Relaxed crystal structures

CsMnFeF6 (Imma), relaxed in r2SCAN+U:
{"group": "Imma", "cell": {"a": 7.503, "b": 7.51, "c": 10.584}, "sites": [["Cs", "4e", 0, 0.25, 0.6243], ["Mn", "4c", 0.25, 0.25, 0.25], ["Fe", "4a", 0, 0, 0], ["F", "4e", 0, 0.25, 0.332], ["F", "4e", 0, 0.25, 0.9435], ["F", "16j", 0.183, 0.0445, 0.1234]]}

CsMn2F6 (Imma), relaxed in r2SCAN+U:
{"group": "Imma", "cell": {"a": 7.409, "b": 7.727, "c": 10.42}, "sites": [["Cs", "4e", 0, 0.25, 0.6273], ["Mn", "4c", 0.25, 0.25, 0.25], ["Mn", "4a", 0, 0, 0], ["F", "4e", 0, 0.25, 0.329], ["F", "4e", 0, 0.25, 0.9243], ["F", "16j", 0.183, 0.055, 0.1213]]}

MnOF2 (P6/mmm), relaxed in r2SCAN+U:
{"group": "P6/mmm", "cell": {"a": 7.473, "c": 3.557}, "sites": [["Mn", "3f", 0.5, 0, 0], ["O", "3g", 0.5, 0, 0.5], ["F", "6l", 0.2127, 0.4254, 0]]}

SrMn2OF4 (I41/a), relaxed in r2SCAN+U:
{"group": "I4_1/a", "origin": 2, "cell": {"a": 6.769, "c": 9.679}, "sites": [["Sr", "4b", 0, 0.25, 0.625], ["Mn", "8c", 0, 0, 0], ["O", "4a", 0, 0.25, 0.125], ["F", "16f", 0.137, 0.9196, 0.5846]]}

LaMn2NF4 (I41/a), relaxed in r2SCAN+U:
{"group": "I4_1/a", "origin": 2, "cell": {"a": 6.859, "c": 9.674}, "sites": [["La", "4b", 0, 0.25, 0.625], ["Mn", "8c", 0, 0, 0], ["N", "4a", 0, 0.25, 0.125], ["F", "16f", 0.119, 0.9269, 0.5781]]}

Sr2MnSF4 (P63/mmc), relaxed in r2SCAN+U:
{"group": "P6_3/mmc", "cell": {"a": 4.151, "c": 18.931}, "sites": [["Sr", "4f", "1/3", "2/3", 0.0872], ["Mn", "2b", 0, 0, 0.25], ["S", "2c", "1/3", "2/3", 0.25], ["F", "4e", 0, 0, 0.1295], ["F", "4f", "1/3", "2/3", 0.544]]}

MnFeOF3 (P-1), relaxed in r2SCAN+U:
{"group": "P-1", "cell": {"a": 5.066, "b": 5.103, "c": 5.137, "alpha": 90.47, "beta": 86.89, "gamma": 85.1}, "sites": [["Mn", "1a", 0, 0, 0], ["Mn", "1e", 0.5, 0.5, 0], ["Fe", "1f", 0.5, 0, 0.5], ["Fe", "1g", 0, 0.5, 0.5], ["O", "2i", 0.3248, 0.3106, 0.3641], ["F", "2i", 0.1515, 0.6365, 0.8322], ["F", "2i", 0.6539, 0.866, 0.1543], ["F", "2i", 0.8353, 0.1807, 0.6556]]}

LaMn2AsF4 (I-4m2), relaxed in r2SCAN+U:
{"group": "I-4m2", "cell": {"a": 4.084, "c": 17.677}, "sites": [["La", "2a", 0, 0, 0], ["As", "2c", 0, 0.5, 0.25], ["Mn", "4e", 0, 0, 0.3294], ["F", "4f", 0, 0.5, 0.0638], ["F", "4f", 0, 0.5, 0.9125]]}

Ca2MnSF4 (P63/mmc), relaxed in r2SCAN+U:
{"group": "P6_3/mmc", "cell": {"a": 4.02, "c": 17.885}, "sites": [["Ca", "4f", "1/3", "2/3", 0.0841], ["Mn", "2b", 0, 0, 0.25], ["S", "2c", "1/3", "2/3", 0.25], ["F", "4e", 0, 0, 0.1223], ["F", "4f", "1/3", "2/3", 0.5436]]}

Mg2MnOF4 (Pnnm), relaxed in r2SCAN+U:
{"group": "Pnnm", "cell": {"a": 6.313, "b": 18.105, "c": 3.133}, "sites": [["Mg", "4g", 0.2413, 0.1014, 0], ["Mg", "4g", 0.2456, 0.4216, 0], ["Mn", "4g", 0.0735, 0.7473, 0], ["O", "4g", 0.2339, 0.213, 0], ["F", "4g", 0.0553, 0.6009, 0], ["F", "4g", 0.2402, 0.8511, 0], ["F", "4g", 0.2696, 0.9904, 0], ["F", "4g", 0.4497, 0.5856, 0]]}

Cs2MnF6 (Fm-3m), relaxed in r2SCAN+U:
{"group": "Fm-3m", "cell": {"a": 8.945}, "sites": [["Cs", "8c", 0.25, 0.25, 0.25], ["Mn", "4a", 0, 0, 0], ["F", "24e", 0.2029, 0, 0]]}
